Relaxed surfaces of Ta2Pd3Rh3 (Pmmm)

Miller indices refer to the conventional cell with roughly a = 3.9 Å, b = 3.9 Å, c = 7.8 Å. A slab's termination, or an adsorbate's site, needn't be the most stable one. Unless it was free, the lattice is the bulk crystal's, which may come from another functional.

A (112) slab (12 Pd, 12 Rh and 8 Ta atoms), relaxed in r2SCAN:
32
Lattice="5.569 0 0 -0.0858 9.4503 0 0 0 21.7002" pbc="T T F"
Pd 2.805 4.575 7.388
Pd 4.134 6.981 7.403
Pd -0.014 9.307 7.404
Rh 1.477 2.21 7.483
Rh 4.25 2.244 7.481
Rh 1.322 6.917 7.517
Ta 0.005 4.603 7.685
Ta 2.749 9.398 7.7
Ta 2.873 2.902 9.469
Ta 0.03 7.703 9.53
Rh 1.45 0.574 9.736
Rh 4.272 0.576 9.724
Rh 4.255 5.325 9.663
Pd 0.086 2.932 9.776
Pd 1.503 5.286 9.78
Pd 2.815 7.662 9.773
Pd 2.84 1.395 11.927
Pd 4.152 3.772 11.921
Pd 0 6.126 11.924
Rh 1.4 3.732 12.038
Rh 1.383 8.481 11.976
Rh 4.205 8.484 11.964
Ta 0.056 1.355 12.171
Ta 2.782 6.155 12.231
Ta 0.081 4.455 14.015
Ta 2.82 9.109 14.001
Rh 4.333 2.14 14.183
Rh 1.405 6.814 14.219
Rh 4.178 6.847 14.217
Pd 1.521 2.077 14.297
Pd 2.85 4.483 14.312
Pd 0.014 9.201 14.296

A (112) slab with F added as an adsorbate (1 F, 24 Pd, 24 Rh and 16 Ta atoms), relaxed in r2SCAN with the first 32 atoms held:
65
Lattice="5.4831 9.4503 0 -5.6548 9.4503 0 0 0 21.7002" pbc="T T F"
Pd -2.85 14.025 6.138
Pd 2.719 14.025 6.138
Rh -1.319 2.244 6.231
Pd -1.435 6.981 6.153
Pd -0.014 9.307 6.154
Rh -4.178 11.66 6.233
Rh -1.405 11.694 6.231
Rh 1.391 11.66 6.233
Pd -1.521 16.431 6.153
Pd -0.1 18.757 6.154
Rh 1.322 6.917 6.267
Rh 1.236 16.367 6.267
Ta 0.005 4.603 6.435
Ta -2.82 9.398 6.45
Ta 2.749 9.398 6.45
Ta -0.081 14.053 6.435
Ta -2.782 12.353 8.219
Ta 2.787 12.353 8.219
Ta 0.03 7.703 8.28
Ta -0.056 17.153 8.28
Rh -1.314 5.325 8.413
Rh -1.4 14.776 8.413
Pd 0.086 2.932 8.526
Pd 1.503 5.286 8.53
Pd -2.754 7.662 8.523
Pd 2.815 7.662 8.523
Rh -4.205 10.024 8.486
Rh -1.383 10.027 8.474
Rh 1.364 10.024 8.486
Rh 4.186 10.027 8.474
Pd 0 12.382 8.526
Pd 1.417 14.736 8.53
Pd -1.422 3.768 10.661
Pd 0.004 6.123 10.665
Rh -4.187 8.476 10.725
Rh -1.364 8.479 10.707
Rh 1.386 8.477 10.722
Rh 4.208 8.479 10.712
Pd -2.815 10.849 10.673
Pd 2.756 10.847 10.672
Pd -1.48 13.224 10.688
Pd -0.074 15.555 10.686
Rh 1.4 3.73 10.781
Rh 1.288 13.188 10.837
Ta 0.057 1.347 10.902
Ta -2.783 6.146 10.944
Ta -0.025 10.807 10.884
Ta 2.793 6.144 10.953
Ta -2.743 9.125 12.741
Ta 2.826 9.11 12.74
Ta 0.082 4.45 12.754
Rh -1.23 2.131 12.924
Rh -1.373 6.852 12.946
Rh -1.343 11.542 12.9
Rh -1.483 16.294 12.947
Rh 1.355 16.295 12.937
Rh 1.41 6.807 12.954
Pd 0.027 9.183 13.03
Pd -4.146 11.523 13.042
Pd 1.445 11.503 13.02
Pd -2.819 13.924 13.045
Ta -0.045 13.932 13.007
Pd 2.799 13.932 13.028
Pd -0.071 18.651 13.04
F 0.134 13.86 14.87
